Relaxed structures from a DFT study of the aqueous cleavage of the Ge-Si bond of Ge(SiH3)F2-SiH3 (a cluster model of SiGe) by OH⁻; 3 further explicit waters

They can include metastable forms and fragments. Learned potentials proposed many of the starting structures.

The reactants' complex (2 F, 1 Ge, 13 H, 4 O and 2 Si atoms, charge -1, singlet), relaxed in B3LYP-D4 in a continuum of water:
22
pbc="F F F"
F -2.11 2.197 -1.239
Ge -1.578 0.637 -0.404
F -3.301 0.079 -0.163
Si -0.715 -0.656 -2.215
Si -0.836 1.429 1.722
O 1.354 -1.895 1.258
O -1.089 -1.611 0.723
O 0.991 1.698 -0.962
O 2.721 -0.03 0.175
H -0.572 0.207 -3.413
H 0.596 -1.234 -1.847
H -1.68 -1.745 -2.512
H -0.748 2.911 1.689
H 0.484 0.855 2.058
H -1.833 1.021 2.744
H 1.653 -2.767 0.963
H 3.278 -0.432 -0.507
H -1.586 -1.767 1.539
H 1.658 1.091 -0.539
H 1.198 2.582 -0.626
H 2.185 -0.817 0.593
H -0.072 -1.754 0.963

The products' complex (2 F, 1 Ge, 13 H, 4 O and 2 Si atoms, charge -1, singlet), relaxed in B3LYP-D4 in a continuum of water:
22
pbc="F F F"
F -1.943 -2.245 0.767
Ge -1.33 -1.133 -0.678
F -0.665 -0.167 -2.196
Si -2.096 0.818 0.47
Si 1.558 0.868 2.222
O -2.387 -2.051 -1.834
O 0.328 -1.87 -0.514
O 2.71 -0.503 -0.932
O 1.241 1.706 -1.976
H -1.642 0.764 1.88
H -1.606 2.061 -0.171
H -3.581 0.792 0.436
H 1.129 -0.55 2.191
H 1.039 1.576 1.029
H 1.016 1.514 3.444
H -2.898 -2.706 -1.332
H 0.497 1.066 -2.064
H 0.338 -2.449 0.265
H 2.353 0.337 -1.287
H 1.896 -1.026 -0.753
H 1.003 2.253 -1.213
H 3.039 0.945 2.246

An intermediate (2 F, 1 Ge, 13 H, 4 O and 2 Si atoms, charge -1, singlet), relaxed in B3LYP-D4 in a continuum of water:
22
pbc="F F F"
F 0.502 -1.431 -1.584
Ge -0.196 -0.971 0.226
F -0.674 -0.321 2.024
Si -0.293 -3.241 0.986
Si -1.967 0.311 -0.769
O 1.279 2.426 -0.193
O 1.443 -0.169 0.519
O 1.243 0.94 -2.757
O -0.591 2.408 2.028
H 0.675 -3.411 2.102
H 0.036 -4.206 -0.094
H -1.659 -3.531 1.493
H -3.101 0.438 0.181
H -2.445 -0.381 -1.994
H -1.496 1.668 -1.14
H 2.112 2.885 -0.009
H 2.055 -0.495 -0.161
H 1.418 1.494 0.124
H 1.265 1.531 -1.98
H 1.003 0.064 -2.384
H -0.632 1.429 2.098
H 0.024 2.562 1.283
